Relaxed surfaces of BaBe3O4 (P6322)

Miller indices refer to the conventional cell with roughly a = 4.7 Å, c = 9.2 Å. A slab's termination, or an adsorbate's site, needn't be the most stable one. Unless it was free, the lattice is the bulk crystal's, which may come from another functional.

A (0001) slab (4 Ba, 12 Be and 16 O atoms), relaxed in r2SCAN with the first 16 atoms held:
32
Lattice="4.6501 0 0 -2.3251 4.0271 0 0 0 32.5944" pbc="T T F"
Ba 2.325 1.342 12.512
O 0 2.685 12.512
Be 0 2.685 14.163
Be 0 0 14.817
O 3.102 0 14.817
O 0.774 1.341 14.817
O -1.551 2.686 14.817
Be 2.325 1.342 15.471
O 2.325 1.342 17.123
Ba 0 2.685 17.123
Be 2.325 1.342 18.775
Be 0 0 19.429
O 1.548 0 19.429
O -0.774 1.341 19.429
O 1.551 2.686 19.429
Be 0 2.685 20.083
O 2.325 1.342 7.946
Ba 0 2.685 7.891
Be 2.325 1.342 9.545
Be 0 0 10.2
O -0.761 1.349 10.202
O 1.538 2.694 10.202
O -0.777 4.012 10.202
Be 0 2.685 10.862
Ba 2.325 1.342 21.69
O 0 2.685 21.757
Be 0 2.685 23.576
O 3.099 0.024 24.104
O 0.796 1.332 24.104
O 3.08 2.672 24.104
Be 0 0 24.184
Be 2.325 1.342 24.394

A (0001) slab (8 Ba, 24 Be and 32 O atoms), relaxed in r2SCAN:
64
Lattice="4.6501 0 0 0 8.0542 0 0 0 34.2462" pbc="T T F"
Ba 2.381 6.43 7.817
O 0.062 5.592 7.953
Be 0.051 5.347 9.504
Be 2.353 1.367 9.901
O 1.58 0.015 10.056
O 3.88 1.336 10.139
Be 0.012 8.051 10.112
O 1.598 2.674 10.207
Be 2.382 4.019 10.155
O 3.914 4.04 10.191
O 1.612 5.369 10.182
O 3.893 6.73 10.236
Be 0.015 2.701 10.692
Be 2.368 6.705 10.831
O 0.002 2.657 12.502
Ba 0.005 5.348 12.465
O 2.306 6.753 12.488
Ba 2.33 1.365 12.603
Be 2.32 6.712 14.144
Be 0.004 2.689 14.157
O 3.101 0.001 14.829
O 0.777 1.341 14.841
O 3.101 2.689 14.835
O 0.779 4.026 14.81
Be 2.325 4.032 14.813
O 3.098 5.371 14.788
O 0.774 6.713 14.805
Be 0.001 8.052 14.821
Be 4.646 5.37 15.446
Be 2.33 1.343 15.504
O 2.337 1.342 17.143
Ba 0.008 2.685 17.132
O 4.638 5.369 17.103
Ba 2.317 6.712 17.115
Be 4.645 5.37 18.742
Be 2.329 1.343 18.801
Be 0 0.005 19.433
O 1.546 -0.001 19.437
O 1.552 2.686 19.441
Be 2.324 4.024 19.425
O 3.874 4.029 19.417
O 1.548 5.368 19.405
O 3.874 6.716 19.411
O 3.877 1.344 19.458
Be 0.005 2.685 20.102
Be 2.321 6.716 20.089
Ba 4.645 5.392 21.643
O 2.323 6.684 21.744
Ba 2.32 1.321 21.781
O 0.019 2.726 21.758
Be 4.607 2.678 23.415
Be 2.31 6.728 23.554
O 3.082 2.703 24.01
O 0.727 6.701 24.039
O 3.061 0.013 24.055
O 0.713 1.342 24.064
Be 2.313 4.024 24.135
O 3.095 5.363 24.107
Be 4.593 8.046 24.091
O 0.745 4.042 24.191
Be 4.622 5.395 24.345
Be 2.274 1.32 24.742
O 2.263 1.565 26.293
Ba 4.594 2.403 26.429

A (10-11) slab (12 Ba, 36 Be and 48 O atoms), relaxed in r2SCAN:
96
Lattice="4.6501 0 0 0 20.1279 0 0 0 26.8719" pbc="T T F"
O 1.622 0.026 7.861
Ba 2.38 17.504 8.147
Ba 0.073 7.475 8.202
Be 0.262 20.105 8.23
O 0.685 5.124 8.713
O 3.034 15.126 8.678
Be 2.124 5.381 9.137
O 1.454 9.441 9.149
Be 4.45 15.419 9.134
O 3.87 19.584 9.098
Be 2.352 0.186 9.328
O 0.103 16.969 9.347
O 2.46 6.909 9.364
Be 4.576 4.287 9.737
Be 0.215 10.133 9.734
Be 2.279 14.328 9.729
O 3.024 4.271 9.756
O 0.724 14.334 9.769
O 2.326 1.541 10.137
Be 2.307 8.422 10.06
Be 0.058 18.42 10.123
O 0.041 11.588 10.171
O 3.871 8.99 10.348
O 1.575 19.01 10.305
Be 2.273 3.072 10.633
Be 4.639 13.142 10.662
O 0.717 3.678 10.958
O 3.075 13.739 10.96
Ba 4.639 1.075 11.297
Ba 2.39 11.14 11.26
O 1.541 8.407 11.589
Be 4.646 8.411 11.587
Be 2.337 18.495 11.55
O 3.891 18.473 11.554
Ba 2.319 5.766 11.976
Ba 0.008 15.822 11.992
O 3.071 3.18 12.216
O 0.774 13.238 12.215
Be 4.621 3.743 12.455
Be 2.32 13.804 12.462
O 3.873 7.902 12.82
O 1.559 17.98 12.793
Be 2.325 8.507 13.074
O 2.333 15.335 13.149
Be 0.008 18.578 13.061
O 4.642 5.275 13.153
O 0.751 2.615 13.436
Be 2.305 2.615 13.436
Be 0.009 12.679 13.436
O 3.107 12.679 13.436
O 2.333 10.023 13.723
O 4.642 20.083 13.719
Be 0.008 6.78 13.811
Be 2.325 16.85 13.798
O 1.559 7.377 14.079
O 3.873 17.456 14.052
Be 4.621 1.487 14.417
Be 2.32 11.553 14.41
O 3.071 2.05 14.656
O 0.774 12.119 14.657
Ba 0.008 9.535 14.88
Ba 2.319 19.591 14.896
Be 2.337 6.863 15.322
O 3.891 6.885 15.318
Be 4.646 16.946 15.285
O 1.541 16.95 15.283
Ba 4.639 4.155 15.575
Ba 2.39 14.218 15.612
O 0.717 1.551 15.914
O 3.075 11.619 15.912
Be 2.273 2.158 16.239
Be 4.639 12.216 16.21
O 3.871 16.367 16.524
O 1.575 6.348 16.567
O 2.326 3.689 16.735
Be 0.058 6.937 16.749
O 0.041 13.769 16.701
Be 2.307 16.935 16.812
Be 4.576 0.942 17.135
O 3.024 0.959 17.116
O 0.724 11.023 17.103
Be 2.279 11.029 17.143
Be 0.215 15.224 17.138
Be 2.352 5.043 17.544
O 0.103 8.388 17.525
O 2.46 18.448 17.507
Be 4.45 9.939 17.738
O 1.454 15.916 17.723
Be 2.124 19.977 17.735
O 3.87 5.773 17.774
O 0.685 0.105 18.159
O 3.034 10.232 18.194
Be 0.262 5.252 18.642
Ba 2.38 7.853 18.725
Ba 0.073 17.882 18.67
O 1.622 5.203 19.011

A (10-10) slab (6 Ba, 18 Be and 24 O atoms), relaxed in r2SCAN:
48
Lattice="4.6501 0 0 0 9.2231 0 0 0 26.539" pbc="T T F"
O 1.429 0.113 7.936
Ba 0 2.306 7.866
O 3.221 4.498 7.936
Be 4.446 5.422 8.236
O 0 6.917 8.192
Be 0.204 8.413 8.236
O 3.843 0.043 9.213
O 0.807 4.569 9.213
Be 2.363 4.63 9.187
Be 2.287 9.204 9.187
O 0 2.306 10.5
Be 4.641 0.655 10.554
Be 0.009 3.957 10.554
O 3.116 4.643 10.584
O 1.534 9.192 10.584
Ba 0 6.917 10.769
O 3.856 0.032 11.927
Ba 2.325 2.306 11.869
O 0.794 4.579 11.927
Be 2.344 5.257 11.939
Be 2.307 8.577 11.939
O 2.325 6.917 12.008
O 1.524 0 13.269
Be 4.63 0 13.269
Be 0.02 4.612 13.269
O 3.127 4.612 13.269
O 2.325 2.306 14.531
Be 2.307 0.646 14.6
Be 2.344 3.966 14.6
O 0.794 4.644 14.612
O 3.856 9.191 14.612
Ba 2.325 6.917 14.67
Ba 0 2.306 15.77
O 1.534 0.032 15.955
O 3.116 4.58 15.955
Be 0.009 5.266 15.985
O 0 6.917 16.039
Be 4.641 8.568 15.985
O 0.807 4.655 17.326
O 3.843 9.18 17.326
Be 2.287 0.019 17.352
Be 2.363 4.593 17.352
Be 0.204 0.81 18.303
O 0 2.306 18.347
Be 4.446 3.801 18.303
O 3.221 4.725 18.603
O 1.429 9.11 18.603
Ba 0 6.917 18.673

A (10-14) slab (12 Ba, 36 Be and 48 O atoms), relaxed in r2SCAN with the first 37 atoms held:
96
Lattice="4.6501 0 0 0 18.562 0 0 0 29.14" pbc="T T F"
Be 0 7.238 12.47
O 0 1.107 12.569
O 3.876 5.746 12.57
Ba 0 10.388 12.569
O 0.774 15.027 12.57
Be 2.325 15.354 13.137
Be 0 4.583 13.236
O 1.548 4.583 13.236
Be 0 13.864 13.236
O 3.102 13.864 13.236
Be 2.325 12.374 13.335
O 3.876 3.419 13.902
O 0 8.058 13.903
O 0.774 12.7 13.902
Ba 0 17.339 13.903
Be 0 1.928 14.002
Be 2.325 3.743 14.471
O 1.551 2.252 14.571
Ba 2.325 6.893 14.57
O 3.099 11.533 14.571
O 2.325 16.174 14.57
Be 0 11.859 15.138
Be 2.325 1.088 15.237
O 3.873 1.088 15.237
O 0.777 10.369 15.237
Be 2.325 10.369 15.237
Be 0 8.879 15.336
O 2.325 4.564 15.904
O 3.099 9.205 15.903
Ba 2.325 13.845 15.904
O 1.551 18.486 15.903
Be 2.325 16.995 16.003
Be 0 0.248 16.472
Ba 0 3.399 16.571
O 0.774 8.038 16.572
O 0 12.68 16.571
O 3.876 17.319 16.572
O 2.307 18.24 8.168
Ba 4.628 17.34 8.411
O 0.689 3.525 8.868
Be 4.568 2.247 9.242
Be 2.261 0.693 9.325
O 3.024 2.262 9.294
Be 2.1 3.477 9.42
Ba 0.011 5.643 9.83
O 0.702 1.072 9.893
O 3.804 10.408 9.967
O 4.63 15.056 9.966
Be 4.583 9.169 10.252
Ba 2.32 14.002 10.409
O 2.389 4.629 10.536
O 1.486 9.221 10.529
Be 2.461 10.51 10.651
O 3.076 18.53 10.693
Be 4.62 0.246 11.107
O 3.848 8.056 11.145
Be 2.286 8.025 11.152
Be 2.296 17.345 11.243
Be 4.632 15.881 11.325
O 0.752 17.35 11.267
O 1.523 6.892 11.84
Ba 2.32 2.148 11.941
O 2.272 11.504 11.866
O 3.068 16.167 11.921
Be 2.335 5.392 12.013
Be 2.321 8.323 17.205
O 3.082 6.888 17.268
Be 4.631 6.854 17.268
O 1.531 16.17 17.321
Be 4.619 16.185 17.287
Be 2.292 5.388 17.383
O 0.744 5.654 17.808
Ba 0.006 10.248 17.85
O 3.823 15.034 17.949
O 0.044 0.965 17.965
Be 4.62 13.548 18.106
Be 2.295 15.121 18.199
O 3.028 4.502 18.551
O 2.352 9.253 18.588
O 1.519 13.871 18.608
Ba 2.332 18.543 18.67
Be 4.422 2.118 19.091
O 0.706 3.319 19.178
Be 2.248 3.35 19.235
Be 4.565 4.889 19.155
O 3.815 12.7 19.243
Be 2.272 12.716 19.332
O 3.017 2.078 19.647
O 1.466 11.553 19.923
Be 2.302 10.019 20.07
Be 4.598 11.742 20.144
Ba 2.241 6.71 20.253
O 4.591 5.806 20.373
O 3.83 10.477 20.644
O 1.555 9.134 21.182
Be 0.234 9.624 21.201
